Relaxed structures from a DFT study of interstitial O in a stack of monoclinic HfO2(001) between Ti3AlC(001) electrodes

They can include metastable forms and reference structures, such as a clean host or a free molecule. Learned potentials proposed many of the starting structures, and made any amorphous part.

A periodic cell (Al24C16Hf60O121Ti56, net moment 1.3 μB), relaxed in r2SCAN:
277
Lattice="11.465 0 0 0.1213 11.555 0 -0.1703 -0.0264 27.0617" pbc="T T T"
Al 5.257 0.06 0.007
Ti 5.609 3.146 -0.001
Ti 2.592 6.093 0.035
Al 8.365 8.864 0.012
Al 10.995 0.061 0.06
Al 8.278 3.11 0.209
Al 5.421 5.816 0.213
Al 2.53 8.839 0.163
Ti 1.072 1.616 1.841
Ti 6.854 10.256 1.829
Ti 3.904 1.594 1.859
Ti 1.091 4.459 1.875
Ti 9.72 7.334 1.911
C 2.45 0.145 1.961
C 8.195 0.135 2.027
Ti 6.746 1.556 2.005
Ti 9.662 1.564 2.047
C 11.098 3.021 2.05
Ti 3.907 4.425 2.037
C 8.267 5.911 2.042
Ti 1.066 7.312 2.032
Ti 6.897 7.401 1.983
C 5.417 8.792 1.983
C 11.157 8.798 2.003
Ti 9.7 10.218 1.978
Ti 4.023 10.265 2
C 5.362 3.023 2.096
Ti 9.72 4.5 2.107
C 2.526 5.907 2.1
Ti 3.993 7.331 2.126
Ti 1.113 10.266 2.067
Ti 6.813 4.48 2.221
Al 5.323 0.14 4.122
Ti 8.097 0.079 4.105
Ti 2.527 0.244 4.067
Al 11.059 0.158 4.088
Al 2.496 3.017 4.125
Ti 11.075 8.718 4.104
Al 2.557 8.798 4.098
Al 8.282 8.81 4.096
Ti 5.508 8.899 4.093
Ti 5.283 2.922 4.188
Al 8.239 3.004 4.161
Ti 11.205 3.075 4.151
Ti 2.433 5.804 4.171
Al 5.385 5.916 4.163
Al 11.13 5.904 4.155
Ti 8.336 6.002 4.153
Ti 1.12 10.252 6.039
Ti 3.964 7.37 6.132
C 2.462 0.141 6.16
C 8.197 0.138 6.183
Ti 9.669 1.558 6.156
Ti 6.806 4.473 6.189
Ti 6.893 7.423 6.234
C 5.418 8.81 6.176
C 11.146 8.805 6.216
Ti 9.678 10.196 6.155
Ti 4.032 10.285 6.214
Ti 1.101 1.626 6.256
C 5.374 3.015 6.301
C 11.098 3.028 6.263
Ti 3.882 4.413 6.267
Ti 9.709 4.505 6.268
C 2.524 5.917 6.275
C 8.25 5.924 6.252
Ti 1.054 7.318 6.278
Ti 3.934 1.551 6.412
Ti 6.762 1.552 6.36
Ti 9.7 7.368 6.362
Ti 6.84 10.273 6.362
Ti 1.068 4.474 6.474
Al 5.357 5.922 8.05
Al 2.542 8.9 8.031
Al 11.023 0.04 8.063
Al 8.346 3.05 8.091
Ti 2.25 0.012 8.267
Ti 8.27 0.16 8.298
Al 2.544 3.075 8.303
Al 11.044 5.902 8.252
Ti 5.381 8.615 8.255
Ti 11.277 8.967 8.346
Al 5.288 0.071 8.368
Ti 11.033 2.687 8.382
Ti 5.296 3.292 8.39
Ti 8.102 5.81 8.379
Ti 2.628 6.179 8.418
Al 8.368 8.91 8.375
O 9.415 3.131 9.7
O 3.575 3.217 9.911
O 2.488 0.672 10.025
O 10.47 5.805 9.997
O 7.98 0.91 10.141
O 5.682 8.236 10.142
O 11.262 8.621 10.281
O 5.271 11.457 10.301
O 0.388 2.401 10.371
O 7.462 4.732 10.359
O 2.549 6.716 10.443
Hf 6.414 6.409 10.863
Hf 1.807 8.532 10.872
Hf 4.063 1.551 11.011
Hf 10.887 4.046 11.009
Hf 8.841 10.94 11.087
Hf 7.842 2.824 11.153
Hf 3.163 4.93 11.22
Hf 0.864 0.647 11.252
Hf 10.149 7.322 11.343
Hf 5.438 9.753 11.384
O 5.842 2.483 11.493
O 10.4 0.135 11.724
O 1.214 4.665 11.727
O 8.13 7.152 11.652
O 3.488 9.391 11.677
O 5.078 5.363 12.064
O 7.367 10.029 12.224
O 9.649 3.081 12.331
O 2.758 0.756 12.44
O 0.565 7.579 12.397
O 3.546 3.157 12.548
O 1.24 10.153 12.475
O 10.395 5.557 12.599
O 5.855 7.843 12.649
O 8.117 0.909 12.653
O 9.711 8.72 12.893
O 7.4 3.874 13.028
O 0.496 1.624 13.086
O 2.871 6.044 13.13
O 5.111 10.809 13.173
Hf 5.432 3.53 13.418
Hf 0.873 5.802 13.546
Hf 7.727 8.164 13.494
Hf 3.079 10.443 13.524
Hf 9.976 1.217 13.555
Hf 9.104 4.528 13.94
Hf 4.545 6.833 13.91
Hf 0.011 9.144 13.89
Hf 6.904 11.491 13.934
Hf 2.253 2.21 13.985
O 5.823 1.722 14.249
O 1.298 3.985 14.345
O 8.241 6.379 14.302
O 3.58 8.607 14.286
O 10.577 10.966 14.332
O 5.468 5.142 14.815
O 10.016 2.846 14.918
O 0.916 7.447 14.941
O 7.799 9.785 14.867
O 3.115 0.491 14.974
O 8.482 0.778 15.203
O 3.91 3.096 15.172
O 10.822 5.395 15.191
O 6.269 7.724 15.203
O 1.66 10.016 15.165
O 8.058 4.233 15.731
O 10.356 8.794 15.672
O 1.173 1.893 15.798
O 3.582 6.557 15.808
O 5.922 11.203 15.803
Hf 4.795 1.411 16.136
Hf 7.151 6.049 16.135
Hf 2.586 8.324 16.147
Hf 9.492 10.636 16.126
Hf 0.246 3.713 16.154
Hf 3.986 4.711 16.546
Hf 1.65 0.08 16.589
Hf 8.549 2.417 16.552
Hf 10.893 7.031 16.557
Hf 6.324 9.353 16.556
O 6.534 2.149 16.9
O 1.983 4.461 16.912
O 4.315 9.099 16.902
O 8.884 6.69 16.975
O 11.224 11.303 16.951
O 10.433 2.689 17.508
O 5.88 5.016 17.506
O 1.322 7.306 17.539
O 8.223 9.626 17.519
O 3.552 0.381 17.554
O 8.832 0.542 17.784
O 4.261 2.839 17.774
O 11.183 5.164 17.811
O 6.62 7.477 17.808
O 2.061 9.768 17.83
O 1.276 1.081 18.419
O 8.171 3.482 18.363
O 3.631 5.676 18.442
O 10.52 8.106 18.359
O 5.958 10.325 18.423
Hf 6.164 3.144 18.733
Hf 10.724 0.816 18.753
Hf 1.619 5.436 18.771
Hf 8.512 7.768 18.783
Hf 3.957 10.063 18.786
Hf 3.017 1.801 19.187
Hf 9.894 4.166 19.173
Hf 5.358 6.458 19.192
Hf 0.782 8.743 19.203
Hf 7.696 11.071 19.178
O 6.641 1.33 19.53
O 2.01 3.567 19.508
O 4.356 8.222 19.54
O 11.366 10.573 19.62
O 9.069 6.022 19.683
O 10.776 2.482 20.059
O 1.679 7.069 20.138
O 3.908 0.124 20.153
O 6.285 4.766 20.163
O 8.589 9.395 20.158
O 4.698 2.729 20.348
O 9.263 0.393 20.373
O 7.029 7.343 20.415
O 0.149 5.015 20.453
O 2.47 9.633 20.536
O 8.8 3.841 20.96
O 11.152 8.403 21.011
O 6.655 10.797 21.01
O 1.975 1.473 21.082
O 4.373 6.168 21.061
Hf 5.544 1.003 21.338
Hf 1.014 3.295 21.347
Hf 7.93 5.65 21.444
Hf 3.411 7.938 21.436
Hf 10.3 10.276 21.405
Hf 9.247 2.036 21.726
Hf 4.863 4.318 21.795
Hf 0.24 6.632 21.825
Hf 7.112 8.988 21.831
Hf 2.478 11.215 21.923
O 2.812 3.943 22.118
O 7.288 1.633 22.227
O 5.098 8.733 22.207
O 0.52 10.89 22.381
O 11.139 2.284 22.528
O 9.736 5.956 22.511
O 2.111 6.86 22.671
O 4.248 0.033 22.783
O 6.687 4.633 22.836
O 9.072 9.219 22.767
O 9.568 0.223 22.947
O 5.04 2.451 22.891
O 7.431 7.192 22.967
O 0.553 4.724 23.129
O 2.849 9.342 23.287
O 8.863 3.137 23.579
O 11.327 7.757 23.611
O 4.436 5.31 23.664
O 6.786 10.074 23.674
O 1.945 0.707 23.872
Hf 2.49 4.881 23.928
Hf -0.061 0.837 23.975
Hf 6.975 2.543 24.088
Hf 9.317 7.373 24.06
Hf 4.803 9.795 24.111
Hf 3.774 1.594 24.319
Hf 10.326 4.277 24.274
Hf 6.13 6.184 24.428
Hf 8.646 10.67 24.378
Hf 1.616 8.152 24.496
O 5.329 7.985 24.867
O 7.614 0.814 24.959
O 2.648 3.208 25.021
O 8.153 5.992 25.021
O 11.144 2.585 25.064
O 2.243 6.403 25.173
O 5.348 2.394 25.306
O 10.568 11.238 25.322
O 9.056 8.863 25.42
O 4.301 11.468 25.41
Al 10.875 5.832 26.927
Ti 5.159 8.509 26.901
Ti 2.51 11.464 26.93
Ti 7.905 0.384 26.985
Ti 10.869 3.031 26.962
Al 2.4 3.05 26.951
Ti 7.961 5.701 26.971
Ti 11.013 8.756 26.961

A periodic cell (Al24C16Hf60O121Ti56, net moment 1.9 μB), relaxed in r2SCAN:
277
Lattice="11.465 0 0 0.1213 11.555 0 -0.1703 -0.0264 27.0617" pbc="T T T"
Al 5.274 0.036 0.004
Al 11.012 0.036 0.049
Ti 2.599 6.08 0.034
Al 8.384 8.841 0.012
Al 8.296 3.097 0.22
Al 5.447 5.799 0.205
Al 2.549 8.814 0.171
Ti 1.081 1.587 1.82
Ti 3.911 1.581 1.842
Ti 6.881 10.222 1.826
Ti 1.118 4.43 1.876
Ti 9.729 7.32 1.929
C 2.468 0.124 1.952
C 8.213 0.112 2.019
Ti 6.76 1.528 2.008
Ti 9.678 1.544 2.047
C 11.114 3.002 2.038
Ti 3.932 4.413 2.016
Ti 6.914 7.372 1.976
C 5.438 8.769 1.985
C 11.176 8.776 2.01
Ti 4.047 10.244 2.005
Ti 9.723 10.198 1.969
C 5.383 3.004 2.063
Ti 9.743 4.488 2.131
C 2.546 5.886 2.101
C 8.288 5.892 2.077
Ti 1.08 7.285 2.053
Ti 4.014 7.31 2.122
Ti 1.137 10.238 2.068
Ti 6.835 4.461 2.22
Ti 8.132 0.021 4.096
Al 5.343 0.103 4.096
Al 11.081 0.13 4.075
Ti 2.533 0.231 4.058
Ti 5.284 2.914 4.136
Al 2.513 2.998 4.115
Al 8.261 2.981 4.149
Ti 11.241 3.042 4.133
Ti 11.083 8.7 4.109
Al 2.582 8.77 4.106
Ti 5.546 8.838 4.096
Al 8.302 8.771 4.122
Ti 2.474 5.778 4.177
Al 5.418 5.896 4.176
Al 11.149 5.885 4.165
Ti 8.336 5.993 4.215
Ti 1.136 10.23 6.03
Ti 9.687 1.528 6.117
C 2.48 0.11 6.156
C 8.22 0.104 6.181
C 5.389 2.986 6.188
C 11.114 2.999 6.232
Ti 6.862 4.412 6.208
Ti 9.758 4.491 6.249
Ti 3.993 7.336 6.17
C 5.445 8.776 6.163
C 11.164 8.772 6.215
Ti 9.72 10.186 6.171
Ti 4.076 10.277 6.186
Ti 6.739 1.473 6.258
Ti 1.108 1.594 6.27
Ti 3.934 4.415 6.271
C 2.539 5.892 6.28
Ti 1.07 7.291 6.269
Ti 3.926 1.551 6.367
C 8.278 5.89 6.383
Ti 6.891 7.354 6.359
Ti 9.701 7.36 6.429
Ti 6.899 10.203 6.364
Ti 1.122 4.425 6.462
Al 8.321 2.916 8.044
Al 2.562 8.874 8.012
Al 11.042 0.039 8.067
Al 5.378 5.822 8.084
Ti 5.365 8.676 8.245
Ti 8.28 0.192 8.289
Ti 5.515 3.038 8.253
Al 2.618 3.067 8.291
Al 11.113 5.855 8.269
Ti 11.31 8.966 8.341
Ti 2.398 11.539 8.26
Al 5.304 0.09 8.357
Ti 11.111 2.756 8.365
Ti 2.682 6.184 8.401
Al 8.406 8.963 8.421
Ti 8.294 5.488 8.547
O 4.65 5.668 9.802
O 2.443 0.648 10.027
O 3.284 3.291 10.01
O 10.31 5.839 9.959
O 5.694 8.274 10.114
O 8.027 0.95 10.153
O 0.228 2.365 10.321
O 11.257 8.604 10.268
O 5.243 11.488 10.303
O 2.368 6.68 10.405
O 7.476 4.854 10.483
Hf 6.298 6.447 10.934
Hf 1.779 8.518 10.879
Hf 4.007 1.63 10.958
Hf 10.965 4.12 10.97
Hf 7.729 2.868 11.082
Hf 8.812 10.945 11.098
Hf 0.835 0.646 11.254
Hf 3.263 5.013 11.292
Hf 10.11 7.358 11.354
Hf 5.406 9.788 11.372
O 5.784 2.546 11.49
O 8.095 7.24 11.627
O 10.383 0.11 11.729
O 1.23 4.695 11.732
O 3.465 9.385 11.673
O 9.597 3.108 12.13
O 7.33 10.044 12.227
O 5.125 5.395 12.322
O 2.747 0.796 12.428
O 0.53 7.623 12.42
O 1.225 10.19 12.467
O 3.549 3.215 12.585
O 10.385 5.593 12.584
O 5.821 7.866 12.642
O 8.088 0.903 12.652
O 9.689 8.767 12.893
O 0.47 1.68 13.042
O 7.384 3.836 13.063
O 2.856 6.124 13.127
O 5.089 10.81 13.178
Hf 9.945 1.241 13.514
Hf 5.416 3.548 13.494
Hf 0.857 5.834 13.547
Hf 7.71 8.191 13.481
Hf 3.067 10.462 13.519
Hf 9.073 4.55 13.886
Hf 11.461 9.181 13.895
Hf 6.882 11.497 13.937
Hf 2.238 2.235 13.973
Hf 4.553 6.848 13.968
O 5.798 1.711 14.26
O 1.305 4.021 14.344
O 8.209 6.391 14.278
O 3.573 8.634 14.299
O 10.567 11.014 14.331
O 9.996 2.882 14.839
O 5.46 5.14 14.919
O 0.906 7.477 14.947
O 7.786 9.799 14.87
O 3.099 0.512 14.969
O 8.467 0.804 15.196
O 3.896 3.105 15.191
O 10.815 5.425 15.177
O 6.253 7.733 15.204
O 1.643 10.041 15.159
O 8.073 4.263 15.725
O 10.344 8.823 15.667
O 1.141 1.908 15.771
O 3.553 6.568 15.828
O 5.909 11.21 15.815
Hf 4.782 1.416 16.145
Hf 0.234 3.741 16.135
Hf 7.145 6.056 16.145
Hf 2.57 8.347 16.149
Hf 9.476 10.666 16.122
Hf 8.534 2.442 16.529
Hf 1.634 0.105 16.58
Hf 3.981 4.721 16.577
Hf 10.886 7.055 16.552
Hf 6.315 9.364 16.564
O 6.523 2.176 16.893
O 1.968 4.464 16.919
O 4.307 9.106 16.911
O 11.213 11.314 16.95
O 8.879 6.716 16.966
O 10.418 2.705 17.471
O 5.882 5.032 17.543
O 1.312 7.32 17.544
O 8.215 9.643 17.52
O 3.536 0.391 17.554
O 8.82 0.558 17.777
O 4.256 2.849 17.785
O 11.169 5.181 17.803
O 6.614 7.491 17.812
O 2.049 9.784 17.827
O 1.263 1.107 18.406
O 8.165 3.49 18.358
O 10.512 8.124 18.358
O 5.948 10.335 18.429
O 3.62 5.685 18.458
Hf 10.713 0.827 18.742
Hf 6.161 3.154 18.74
Hf 1.605 5.447 18.772
Hf 8.508 7.782 18.782
Hf 3.947 10.07 18.787
Hf 3.007 1.811 19.189
Hf 9.884 4.179 19.16
Hf 5.356 6.467 19.204
Hf 0.776 8.755 19.203
Hf 7.691 11.081 19.176
O 6.633 1.336 19.528
O 2.003 3.577 19.51
O 4.349 8.23 19.545
O 11.362 10.589 19.618
O 9.059 6.031 19.677
O 10.768 2.497 20.04
O 1.673 7.079 20.142
O 3.901 0.132 20.153
O 6.282 4.771 20.178
O 8.584 9.404 20.158
O 9.257 0.403 20.366
O 4.692 2.736 20.351
O 0.141 5.025 20.45
O 7.024 7.35 20.419
O 2.463 9.641 20.536
O 8.797 3.85 20.954
O 11.146 8.411 21.01
O 6.652 10.802 21.012
O 1.968 1.479 21.079
O 4.372 6.176 21.072
Hf 5.536 1.006 21.337
Hf 1.006 3.303 21.343
Hf 7.926 5.655 21.443
Hf 3.404 7.943 21.439
Hf 10.297 10.286 21.402
Hf 9.245 2.044 21.718
Hf 4.859 4.322 21.801
Hf 0.236 6.639 21.823
Hf 7.108 8.994 21.831
Hf 2.472 11.222 21.922
O 2.804 3.951 22.115
O 7.285 1.638 22.22
O 5.095 8.736 22.208
O 0.516 10.893 22.381
O 11.139 2.273 22.509
O 9.735 5.961 22.507
O 2.106 6.857 22.673
O 4.245 0.031 22.783
O 6.688 4.633 22.841
O 9.069 9.222 22.764
O 9.563 0.226 22.94
O 5.035 2.452 22.89
O 7.43 7.193 22.973
O 0.54 4.724 23.134
O 2.847 9.337 23.288
O 8.865 3.14 23.573
O 11.327 7.763 23.61
O 4.436 5.305 23.673
O 6.784 10.075 23.675
O 1.941 0.708 23.871
Hf 2.484 4.877 23.926
Hf -0.064 0.847 23.973
Hf 6.978 2.541 24.079
Hf 9.317 7.38 24.053
Hf 4.803 9.784 24.111
Hf 3.776 1.583 24.32
Hf 10.304 4.303 24.285
Hf 6.141 6.169 24.43
Hf 8.649 10.671 24.373
Hf 1.616 8.146 24.498
O 5.334 7.974 24.867
O 7.623 0.814 24.956
O 2.653 3.202 25.016
O 8.184 5.962 25.011
O 11.136 2.603 25.051
O 2.251 6.398 25.173
O 5.358 2.369 25.301
O 10.563 11.241 25.314
O 9.05 8.859 25.416
O 4.299 11.452 25.41
Al 2.412 3.036 26.939
Ti 5.174 8.496 26.899
Ti 2.532 11.434 26.92
Ti 7.919 0.375 26.982
Ti 10.876 3.024 26.956
Ti 5.463 3.104 27.046
Ti 7.999 5.684 26.977
Al 10.896 5.819 26.953
Ti 11.038 8.723 26.973

A periodic cell (Al24C16Hf60O121Ti56, net moment 1.3 μB), relaxed in r2SCAN:
277
Lattice="11.465 0 0 0.1213 11.555 0 -0.1703 -0.0264 27.0617" pbc="T T T"
Al 5.24 0.034 0.018
Ti 5.597 3.111 0.006
Ti 2.573 6.07 0.04
Al 8.353 8.844 0.009
Al 10.981 0.033 0.059
Al 8.264 3.079 0.231
Al 5.415 5.788 0.21
Al 2.517 8.81 0.176
Ti 1.049 1.576 1.838
Ti 6.848 10.219 1.837
Ti 3.877 1.575 1.871
Ti 1.091 4.417 1.883
Ti 9.696 7.319 1.91
C 2.435 0.12 1.993
C 8.179 0.106 2.042
Ti 6.721 1.516 2.022
C 11.084 2.991 2.048
Ti 3.898 4.403 2.028
C 8.255 5.883 2.036
Ti 6.88 7.371 1.973
C 5.402 8.766 1.99
C 11.145 8.77 2.005
Ti 4.015 10.245 2.018
Ti 9.693 10.196 1.977
Ti 9.646 1.536 2.063
C 5.348 2.995 2.098
Ti 9.716 4.481 2.118
C 2.514 5.88 2.107
Ti 1.047 7.277 2.053
Ti 3.975 7.31 2.138
Ti 1.104 10.233 2.071
Ti 6.802 4.45 2.232
Ti 8.086 0.02 4.124
Al 5.306 0.117 4.132
Al 11.043 0.118 4.103
Ti 2.503 0.223 4.109
Al 2.482 2.984 4.144
Al 8.221 2.976 4.144
Ti 11.204 3.037 4.144
Al 11.119 5.866 4.149
Ti 8.32 6 4.148
Ti 11.033 8.69 4.104
Al 2.54 8.777 4.11
Al 8.264 8.78 4.106
Ti 5.514 8.875 4.1
Ti 5.246 2.912 4.184
Ti 2.434 5.746 4.181
Al 5.373 5.894 4.159
Ti 9.598 1.572 6.127
Ti 6.804 4.438 6.127
Ti 3.953 7.343 6.109
Ti 1.111 10.218 6.081
C 2.438 0.107 6.242
C 8.175 0.106 6.212
C 11.077 2.996 6.246
C 8.246 5.88 6.236
Ti 1.011 7.239 6.231
C 5.403 8.787 6.173
C 11.138 8.767 6.187
Ti 9.653 10.153 6.197
Ti 4.056 10.309 6.236
Ti 6.715 1.509 6.303
Ti 1.056 1.579 6.263
C 5.356 2.995 6.295
Ti 3.915 4.425 6.319
Ti 9.709 4.478 6.261
C 2.519 5.874 6.287
Ti 6.876 7.387 6.275
Ti 3.869 1.586 6.429
Ti 9.673 7.341 6.391
Ti 6.846 10.232 6.44
Ti 1.127 4.366 6.528
Al 2.543 8.822 7.915
Al 10.968 0.048 7.965
Al 5.405 5.904 8.119
Al 8.199 3.037 8.221
Ti 8.251 0.31 8.316
Al 11.081 5.849 8.266
Ti 5.314 8.621 8.255
Al 8.327 8.806 8.306
Ti 11.303 8.904 8.297
Al 5.267 0.106 8.364
Ti 10.99 2.734 8.373
Ti 5.36 3.251 8.394
Ti 8.121 5.747 8.352
Ti 2.602 6.248 8.39
Ti 2.354 11.505 8.375
Al 2.554 2.897 8.497
O 2.374 1.482 9.809
O 3.866 3.458 9.954
O 11 5.959 10.058
O 5.822 8.375 10.139
O 8.617 8.829 10.128
O 1.759 10.612 10.125
O 7.956 0.421 10.264
O 0.053 2.355 10.279
O 8.335 6.115 10.269
O 11.196 8.75 10.257
O 5.083 11.454 10.27
O 2.596 6.698 10.394
Hf 1.728 8.645 10.873
Hf 4.059 1.645 10.976
Hf 10.993 4.144 10.976
Hf 6.53 6.678 10.979
Hf 0.896 0.637 11.144
Hf 9.845 7.326 11.085
Hf 7.859 2.303 11.213
Hf 9.031 10.485 11.199
Hf 3.256 5.034 11.282
Hf 5.408 9.834 11.447
O 5.904 2.356 11.535
O 10.464 0.075 11.679
O 1.314 4.561 11.748
O 3.533 9.283 11.767
O 5.177 5.448 12.091
O 9.644 3.032 12.158
O 2.769 0.726 12.305
O 7.341 10.079 12.324
O 0.581 7.605 12.382
O 10.368 5.556 12.547
O 3.631 3.164 12.558
O 1.259 10.123 12.605
O 8.193 0.889 12.719
O 5.888 7.897 12.68
O 9.664 8.779 12.744
O 7.421 3.887 12.838
O 0.544 1.639 13.023
O 2.891 6.058 13.132
O 5.102 10.885 13.195
Hf 5.505 3.545 13.419
Hf 10.075 1.19 13.523
Hf 0.843 5.838 13.501
Hf 3.073 10.429 13.546
Hf 7.757 8.159 13.551
Hf 9.088 4.497 13.82
Hf 2.265 2.231 13.941
Hf 4.565 6.849 13.931
Hf 0.009 9.089 13.857
Hf 6.923 11.488 13.978
O 5.901 1.767 14.289
O 1.328 4.008 14.332
O 8.24 6.351 14.264
O 3.623 8.624 14.342
O 10.58 10.936 14.319
O 10.021 2.853 14.827
O 5.481 5.135 14.812
O 3.103 0.514 14.931
O 0.924 7.432 14.938
O 7.799 9.803 14.915
O 10.823 5.397 15.149
O 8.514 0.761 15.229
O 3.912 3.089 15.181
O 6.277 7.7 15.229
O 1.667 9.995 15.207
O 8.023 4.187 15.634
O 10.3 8.74 15.613
O 1.146 1.882 15.742
O 3.582 6.542 15.803
O 5.891 11.19 15.804
Hf 4.795 1.418 16.136
Hf 0.248 3.717 16.109
Hf 7.162 6.011 16.124
Hf 9.498 10.617 16.126
Hf 2.592 8.321 16.166
Hf 8.547 2.414 16.514
Hf 3.98 4.701 16.541
Hf 10.89 7.012 16.539
Hf 1.645 0.086 16.568
Hf 6.325 9.346 16.576
O 6.54 2.119 16.921
O 1.978 4.437 16.915
O 4.322 9.07 16.937
O 8.884 6.648 16.974
O 11.231 11.278 16.951
O 3.543 0.375 17.536
O 10.423 2.683 17.459
O 5.878 5.004 17.497
O 1.314 7.294 17.536
O 8.225 9.613 17.533
O 8.838 0.529 17.794
O 4.268 2.83 17.779
O 11.18 5.155 17.792
O 6.628 7.464 17.82
O 2.065 9.76 17.848
O 8.169 3.507 18.322
O 10.515 8.113 18.333
O 1.271 1.095 18.393
O 3.627 5.673 18.438
O 5.958 10.332 18.427
Hf 10.722 0.806 18.742
Hf 6.171 3.133 18.733
Hf 1.614 5.426 18.764
Hf 8.513 7.757 18.781
Hf 3.955 10.053 18.795
Hf 9.888 4.161 19.149
Hf 3.013 1.794 19.178
Hf 5.356 6.449 19.19
Hf 0.775 8.735 19.197
Hf 7.702 11.065 19.182
O 2.016 3.562 19.511
O 6.661 1.333 19.55
O 4.363 8.217 19.556
O 11.37 10.57 19.623
O 9.079 6.017 19.687
O 10.769 2.481 20.033
O 3.908 0.123 20.148
O 1.675 7.062 20.135
O 6.282 4.76 20.159
O 8.587 9.385 20.162
O 4.698 2.72 20.35
O 9.267 0.383 20.379
O 0.147 5.005 20.445
O 7.031 7.33 20.423
O 2.471 9.624 20.546
O 8.785 3.825 20.939
O 11.141 8.389 21.003
O 6.65 10.785 21.014
O 1.961 1.457 21.067
O 4.367 6.154 21.062
Hf 5.539 0.993 21.339
Hf 1.007 3.283 21.338
Hf 7.927 5.637 21.439
Hf 3.407 7.926 21.441
Hf 10.299 10.267 21.406
Hf 9.238 2.028 21.719
Hf 4.856 4.306 21.794
Hf 0.235 6.62 21.817
Hf 7.108 8.978 21.832
Hf 2.468 11.209 21.923
O 2.804 3.923 22.122
O 7.285 1.613 22.239
O 5.096 8.717 22.216
O 0.515 10.874 22.389
O 11.132 2.26 22.508
O 9.732 5.939 22.512
O 2.104 6.84 22.671
O 4.24 0.018 22.785
O 6.679 4.623 22.831
O 9.068 9.209 22.769
O 5.035 2.437 22.895
O 9.562 0.212 22.951
O 7.427 7.181 22.976
O 0.539 4.708 23.131
O 2.845 9.323 23.297
O 8.855 3.132 23.572
O 11.323 7.747 23.605
O 4.43 5.294 23.67
O 6.782 10.061 23.68
O 1.935 0.709 23.861
Hf 2.48 4.861 23.928
Hf -0.07 0.834 23.975
Hf 6.972 2.525 24.088
Hf 9.313 7.365 24.055
Hf 4.8 9.777 24.114
Hf 3.77 1.575 24.321
Hf 10.302 4.289 24.28
Hf 6.13 6.166 24.422
Hf 8.645 10.658 24.381
Hf 1.609 8.13 24.496
O 5.319 7.965 24.874
O 7.615 0.8 24.969
O 2.643 3.191 25.028
O 8.17 5.946 25.005
O 11.119 2.586 25.056
O 2.239 6.382 25.176
O 5.346 2.368 25.31
O 10.571 11.217 25.32
O 9.045 8.844 25.42
O 4.285 11.447 25.416
Al 10.873 5.811 26.944
Ti 5.145 8.487 26.905
Ti 7.887 0.36 26.996
Al 2.387 3.023 26.952
Ti 10.85 3.013 26.961
Ti 7.966 5.664 26.963
Ti 11.006 8.721 26.964
Ti 2.497 11.435 26.951
